Relaxed surfaces of CrMn2B3O9 (C2/c)

Miller indices refer to the conventional cell with roughly a = 8.1 Å, b = 4.5 Å, c = 14.5 Å, beta = 93.2°. A slab's termination, or an adsorbate's site, needn't be the most stable one. Unless it was free, the lattice is the bulk crystal's, which may come from another functional.

A (310) slab (24 B, 8 Cr, 16 Mn and 72 O atoms, net moment 40 μB), relaxed in r2SCAN:
120
Lattice="7.9287 0 0 -0.3999 14.5143 0 0 0 24.1158" pbc="T T F"
O 3.497 8.824 7.814
O 5.962 13.579 7.819
O 6.63 3.2 7.908
O 0.925 4.039 7.888
O 1.262 8.022 7.879
O 3.685 12.882 7.858
O 5.881 7.687 8.009
O 0.469 12.408 7.961
O 3.394 2.904 8.131
B 2.397 8.391 8.499
Mn 5.054 9.43 8.545
B 4.844 13.19 8.498
B 7.74 3.622 8.58
B -0.049 11.236 8.569
Cr 7.497 14.113 8.617
Mn 2.464 4.613 8.691
B 5.339 6.56 8.689
Cr -0.15 7.1 8.693
Mn 2.383 11.882 8.66
B 2.885 1.786 8.821
Mn 5.346 2.245 8.771
O 6.603 10.818 8.761
O 4.037 6.224 9.038
O 6.398 5.799 9.135
O 1.6 1.451 9.158
O 1.052 10.58 9.151
O 3.962 1.01 9.263
O 3.81 10.755 9.446
O 6.751 1.04 9.493
O 1.284 5.937 9.55
O 2.458 8.376 9.949
O 4.922 13.141 9.918
O 7.753 3.614 9.993
O 7.564 8.206 10.225
O 2.109 13.285 10.206
O -0.255 13.201 10.276
O 5.029 3.579 10.374
O 5.208 8.349 10.376
O 2.676 3.509 10.495
Mn 1.164 9.481 10.81
B 3.813 10.806 10.823
Mn 6.279 11.995 10.832
B 6.69 1.01 10.875
Mn 1.267 2.295 10.944
Mn 6.499 4.73 10.894
B 1.25 5.892 10.926
Cr 3.782 7.158 10.868
Cr 3.64 14.341 10.868
B 6.423 8.261 10.988
B 0.978 13.236 10.958
B 3.891 3.533 11.138
O 5.498 1.001 11.528
O 5.013 10.807 11.495
O 2.641 10.851 11.522
O 7.873 1.03 11.591
O 0.05 5.879 11.597
O 2.428 5.9 11.624
O -0.2 10.667 11.595
O 5.159 5.926 11.747
O 2.778 1.001 11.808
O 0.953 13.19 12.308
O 6.501 8.265 12.369
O 3.931 3.524 12.52
O 1.303 8.291 12.492
O 3.681 8.312 12.519
O 3.786 13.161 12.525
O 1.09 3.34 12.593
O 6.646 3.384 12.621
O 6.162 13.19 12.588
B -0.16 10.658 12.978
B 5.237 5.93 13.128
B 2.753 0.956 13.158
Cr -0.051 7.033 13.248
B 2.481 8.299 13.189
Mn 5.16 9.461 13.222
Mn 2.464 11.896 13.171
B 4.97 13.181 13.241
Cr -0.31 14.364 13.248
Mn 5.38 2.197 13.283
B -0.083 3.385 13.293
Mn 2.567 4.71 13.306
O 1.055 10.683 13.62
O 6.452 5.843 13.739
O 6.631 10.613 13.741
O 3.986 0.99 13.84
O 1.621 0.906 13.909
O 4.096 5.986 13.891
O 3.907 10.577 14.123
O 6.738 1.05 14.198
O 1.273 5.815 14.166
O 2.447 8.255 14.566
O 4.909 13.151 14.623
O -0.079 3.436 14.67
O -0.231 13.181 14.853
O 2.679 3.611 14.964
O 5.262 8.392 14.981
O 2.13 12.74 14.957
O 7.623 7.967 15.078
Mn 6.314 11.946 15.345
B 0.846 12.405 15.295
O 5.056 3.374 15.355
Cr 3.881 7.091 15.423
B 6.321 7.632 15.427
Mn 1.267 9.578 15.425
Cr 4.162 0.078 15.498
Mn 1.348 2.309 15.456
B 3.779 2.956 15.547
B 3.919 10.569 15.536
B 6.816 1.001 15.617
Mn 6.605 4.761 15.571
B 1.334 5.8 15.617
O 0.337 11.287 15.985
O 5.779 6.505 16.107
O 3.262 1.783 16.155
O 2.469 6.169 16.237
O 2.806 10.152 16.228
O 5.03 10.991 16.208
O 5.697 0.612 16.297
O 0.046 1.309 16.258
O 0.234 5.367 16.302

A (310) slab with OH added as an adsorbate (24 B, 8 Cr, 1 H, 16 Mn and 73 O atoms, net moment 41 μB), relaxed in r2SCAN with the first 60 atoms held:
122
Lattice="7.9287 0 0 -0.3999 14.5143 0 0 0 24.1158" pbc="T T F"
O 0.925 4.039 6.638
O 1.262 8.022 6.629
O 3.497 8.824 6.564
O 3.685 12.882 6.608
O 5.962 13.579 6.569
O 6.63 3.2 6.658
O 0.469 12.408 6.711
O 5.881 7.687 6.759
O 3.394 2.904 6.881
B 2.397 8.391 7.249
B 4.844 13.19 7.248
B 7.74 3.622 7.33
Mn 5.054 9.43 7.295
B -0.049 11.236 7.319
Mn 2.464 4.613 7.441
B 5.339 6.56 7.439
Cr -0.15 7.1 7.443
Mn 2.383 11.882 7.41
Cr 7.497 14.113 7.367
Mn 5.346 2.245 7.521
O 6.603 10.818 7.511
B 2.885 1.786 7.571
O 4.037 6.224 7.788
O 1.6 1.451 7.908
O 6.398 5.799 7.885
O 1.052 10.58 7.901
O 3.962 1.01 8.013
O 6.751 1.04 8.243
O 3.81 10.755 8.196
O 1.284 5.937 8.3
O 7.753 3.614 8.743
O 2.458 8.376 8.699
O 4.922 13.141 8.668
O 7.564 8.206 8.975
O -0.255 13.201 9.026
O 2.109 13.285 8.956
O 5.029 3.579 9.124
O 5.208 8.349 9.126
O 2.676 3.509 9.245
B 6.69 1.01 9.625
Mn 6.499 4.73 9.644
Cr 3.782 7.158 9.618
Mn 1.164 9.481 9.56
B 3.813 10.806 9.573
Mn 6.279 11.995 9.582
Cr 3.64 14.341 9.618
Mn 1.267 2.295 9.694
B 1.25 5.892 9.676
B 6.423 8.261 9.738
B 0.978 13.236 9.708
B 3.891 3.533 9.888
O 5.013 10.807 10.245
O 5.498 1.001 10.278
O 7.873 1.03 10.341
O 0.05 5.879 10.347
O -0.2 10.667 10.345
O 2.641 10.851 10.272
O 2.428 5.9 10.374
O 5.159 5.926 10.497
O 2.778 1.001 10.558
O 6.497 8.267 11.113
O 0.963 13.195 11.056
O 1.329 8.297 11.246
O 3.915 3.528 11.268
O 3.703 8.296 11.278
O 3.799 13.147 11.267
O 6.175 13.179 11.324
O 1.083 3.343 11.351
O 6.637 3.374 11.393
B -0.157 10.663 11.733
B 2.752 0.943 11.906
B 5.242 5.936 11.884
Mn 2.471 11.9 11.919
Mn 5.378 2.16 12.035
Mn 2.55 4.696 12.035
Cr -0.068 7.08 11.984
B 2.504 8.3 11.971
Mn 5.16 9.429 11.99
B 4.985 13.15 11.98
Cr -0.304 14.363 11.992
B -0.087 3.381 12.053
O 1.055 10.726 12.376
O 6.426 5.889 12.545
O 6.627 10.6 12.491
O 3.989 0.943 12.581
O 4.073 5.956 12.628
O 1.617 0.918 12.652
O 1.251 5.834 12.875
O 3.935 10.562 12.885
O 6.755 1.014 12.953
O 2.512 8.283 13.335
O -0.072 3.438 13.434
O 4.929 13.1 13.359
O -0.193 8.254 13.621
O -0.214 13.215 13.596
O 2.685 3.588 13.743
O 2.156 12.801 13.723
O 5.31 8.173 13.865
O 5.068 3.191 13.955
Mn 6.372 11.954 14.114
B 0.869 12.452 14.054
Mn 1.341 2.278 14.216
B 3.767 2.858 14.248
Mn 1.32 9.562 14.184
Cr 3.752 14.502 14.228
Mn 6.506 4.636 14.276
B 1.232 5.864 14.298
Cr 4.023 6.777 14.303
B 3.948 10.572 14.296
B 6.809 0.954 14.369
B 6.585 8.366 14.392
O 0.346 11.347 14.74
O 3.25 1.712 14.883
O 2.407 6.23 14.935
O 5.691 0.54 15.034
O 0.028 1.297 15.022
O 0.085 5.538 14.952
O 5.162 5.762 15.043
O 2.822 10.228 14.984
O 5.088 10.949 14.961
O 6.826 8.793 15.666
H 6.072 9.235 16.072

A (310) slab (24 B, 8 Cr, 16 Mn and 72 O atoms, net moment 40.5 μB), relaxed in r2SCAN with the first 60 atoms held:
120
Lattice="7.9287 0 0 -0.3999 14.5143 0 0 0 24.1158" pbc="T T F"
O 0.925 4.039 6.638
O 1.262 8.022 6.629
O 3.497 8.824 6.564
O 3.685 12.882 6.608
O 5.962 13.579 6.569
O 6.63 3.2 6.658
O 0.469 12.408 6.711
O 5.881 7.687 6.759
O 3.394 2.904 6.881
B 2.397 8.391 7.249
B 4.844 13.19 7.248
B 7.74 3.622 7.33
Mn 5.054 9.43 7.295
B -0.049 11.236 7.319
Mn 2.464 4.613 7.441
B 5.339 6.56 7.439
Cr -0.15 7.1 7.443
Mn 2.383 11.882 7.41
Cr 7.497 14.113 7.367
Mn 5.346 2.245 7.521
O 6.603 10.818 7.511
B 2.885 1.786 7.571
O 4.037 6.224 7.788
O 1.6 1.451 7.908
O 6.398 5.799 7.885
O 1.052 10.58 7.901
O 3.962 1.01 8.013
O 6.751 1.04 8.243
O 3.81 10.755 8.196
O 1.284 5.937 8.3
O 7.753 3.614 8.743
O 2.458 8.376 8.699
O 4.922 13.141 8.668
O 7.564 8.206 8.975
O -0.255 13.201 9.026
O 2.109 13.285 8.956
O 5.029 3.579 9.124
O 5.208 8.349 9.126
O 2.676 3.509 9.245
B 6.69 1.01 9.625
Mn 6.499 4.73 9.644
Cr 3.782 7.158 9.618
Mn 1.164 9.481 9.56
B 3.813 10.806 9.573
Mn 6.279 11.995 9.582
Cr 3.64 14.341 9.618
Mn 1.267 2.295 9.694
B 1.25 5.892 9.676
B 6.423 8.261 9.738
B 0.978 13.236 9.708
B 3.891 3.533 9.888
O 5.013 10.807 10.245
O 5.498 1.001 10.278
O 7.873 1.03 10.341
O 0.05 5.879 10.347
O -0.2 10.667 10.345
O 2.641 10.851 10.272
O 2.428 5.9 10.374
O 5.159 5.926 10.497
O 2.778 1.001 10.558
O 6.509 8.272 11.118
O 0.97 13.186 11.056
O 3.908 3.521 11.267
O 1.343 8.261 11.29
O 3.713 8.304 11.308
O 3.816 13.134 11.264
O 6.19 13.161 11.329
O 1.079 3.355 11.365
O 6.634 3.371 11.418
B -0.146 10.648 11.726
B 2.751 0.934 11.906
B 5.198 5.94 11.889
Mn 5.151 9.485 11.905
Mn 2.48 11.911 11.903
Mn 5.374 2.143 12.046
Cr -0.041 7.003 11.952
B 2.516 8.274 12.012
B 5.002 13.134 11.983
Cr -0.297 14.36 11.993
B -0.09 3.368 12.088
Mn 2.537 4.66 12.054
O 1.07 10.709 12.366
O 6.644 10.561 12.498
O 1.615 0.906 12.648
O 3.988 0.91 12.577
O 4.023 5.925 12.612
O 6.381 5.96 12.565
O 1.198 5.779 12.891
O 3.956 10.532 12.918
O 6.753 0.964 12.966
O 2.521 8.261 13.385
O 4.946 13.059 13.359
O -0.091 3.394 13.461
O -0.172 13.194 13.593
O 2.199 12.799 13.712
O 2.665 3.52 13.767
O -0.146 8.256 13.78
O 5.036 3.086 13.922
B 6.543 8.145 14.053
O 5.289 8.155 14.101
Mn 6.408 11.945 14.101
B 0.916 12.456 14.054
Mn 1.315 2.239 14.244
B 3.736 2.778 14.248
Mn 1.452 9.671 14.178
Cr 3.745 14.463 14.228
Mn 6.38 4.578 14.321
B 1.115 5.776 14.339
B 4.04 10.549 14.327
B 6.8 0.906 14.382
Cr 3.857 6.69 14.355
O 0.438 11.333 14.747
O 3.225 1.632 14.891
O -0.07 5.544 14.948
O 5.68 0.488 15.043
O 0.014 1.238 15.043
O 2.265 6.059 15.002
O 5.198 10.908 14.956
O 5.085 5.604 15.066
O 2.933 10.23 15.059

A (310) slab (24 B, 8 Cr, 16 Mn and 72 O atoms, net moment 40 μB), relaxed in HSE06+D4 with the first 60 atoms held:
120
Lattice="7.9287 0 0 -0.3999 14.5143 0 0 0 24.1158" pbc="T T F"
O 0.925 4.039 6.638
O 1.262 8.022 6.629
O 3.497 8.824 6.564
O 3.685 12.882 6.608
O 5.962 13.579 6.569
O 6.63 3.2 6.658
O 0.469 12.408 6.711
O 5.881 7.687 6.759
O 3.394 2.904 6.881
B 2.397 8.391 7.249
B 4.844 13.19 7.248
B 7.74 3.622 7.33
Mn 5.054 9.43 7.295
B -0.049 11.236 7.319
Mn 2.464 4.613 7.441
B 5.339 6.56 7.439
Cr -0.15 7.1 7.443
Mn 2.383 11.882 7.41
Cr 7.497 14.113 7.367
Mn 5.346 2.245 7.521
O 6.603 10.818 7.511
B 2.885 1.786 7.571
O 4.037 6.224 7.788
O 1.6 1.451 7.908
O 6.398 5.799 7.885
O 1.052 10.58 7.901
O 3.962 1.01 8.013
O 6.751 1.04 8.243
O 3.81 10.755 8.196
O 1.284 5.937 8.3
O 7.753 3.614 8.743
O 2.458 8.376 8.699
O 4.922 13.141 8.668
O 7.564 8.206 8.975
O -0.255 13.201 9.026
O 2.109 13.285 8.956
O 5.029 3.579 9.124
O 5.208 8.349 9.126
O 2.676 3.509 9.245
B 6.69 1.01 9.625
Mn 6.499 4.73 9.644
Cr 3.782 7.158 9.618
Mn 1.164 9.481 9.56
B 3.813 10.806 9.573
Mn 6.279 11.995 9.582
Cr 3.64 14.341 9.618
Mn 1.267 2.295 9.694
B 1.25 5.892 9.676
B 6.423 8.261 9.738
B 0.978 13.236 9.708
B 3.891 3.533 9.888
O 5.013 10.807 10.245
O 5.498 1.001 10.278
O 7.873 1.03 10.341
O 0.05 5.879 10.347
O -0.2 10.667 10.345
O 2.641 10.851 10.272
O 2.428 5.9 10.374
O 5.159 5.926 10.497
O 2.778 1.001 10.558
O 0.949 13.195 11.05
O 6.498 8.265 11.115
O 1.305 8.292 11.231
O 1.079 3.316 11.332
O 3.933 3.527 11.264
O 3.68 8.306 11.257
O 3.787 13.164 11.265
O 6.16 13.195 11.327
O 6.644 3.357 11.384
B -0.158 10.657 11.724
B 2.757 0.958 11.899
B 5.241 5.931 11.871
B 2.484 8.298 11.925
Mn 2.467 11.889 11.902
Mn 5.374 2.199 12.009
B -0.083 3.363 12.035
Mn 2.569 4.716 12.038
Cr -0.052 7.031 11.983
Mn 5.169 9.447 11.969
B 4.969 13.189 11.975
Cr -0.306 14.362 11.983
O 1.061 10.68 12.347
O 6.459 5.837 12.466
O 6.638 10.606 12.481
O 3.997 1.01 12.57
O 4.107 5.992 12.629
O 1.633 0.894 12.651
O 6.741 1.059 12.922
O 1.278 5.809 12.887
O 3.931 10.558 12.86
O 2.45 8.258 13.299
O -0.067 3.433 13.408
O 4.914 13.167 13.355
O 2.131 12.718 13.648
O -0.226 13.166 13.572
O 2.684 3.608 13.669
O 5.263 8.373 13.74
O 7.613 7.938 13.793
B 0.852 12.389 14
O 5.059 3.382 14.06
Mn 1.301 9.601 14.143
Mn 6.317 11.946 14.06
Cr 4.197 0.11 14.221
Mn 1.358 2.315 14.169
Cr 3.886 7.085 14.155
B 6.319 7.603 14.156
B 6.833 1.015 14.335
B 3.787 2.965 14.255
Mn 6.62 4.758 14.285
B 1.335 5.798 14.333
B 3.941 10.562 14.266
O 0.362 11.28 14.703
O 5.781 6.473 14.829
O 3.277 1.797 14.87
O 5.046 11.003 14.93
O 5.721 0.628 15.021
O 0.066 1.317 14.968
O 0.237 5.358 15.015
O 2.467 6.164 14.95
O 2.831 10.146 14.959
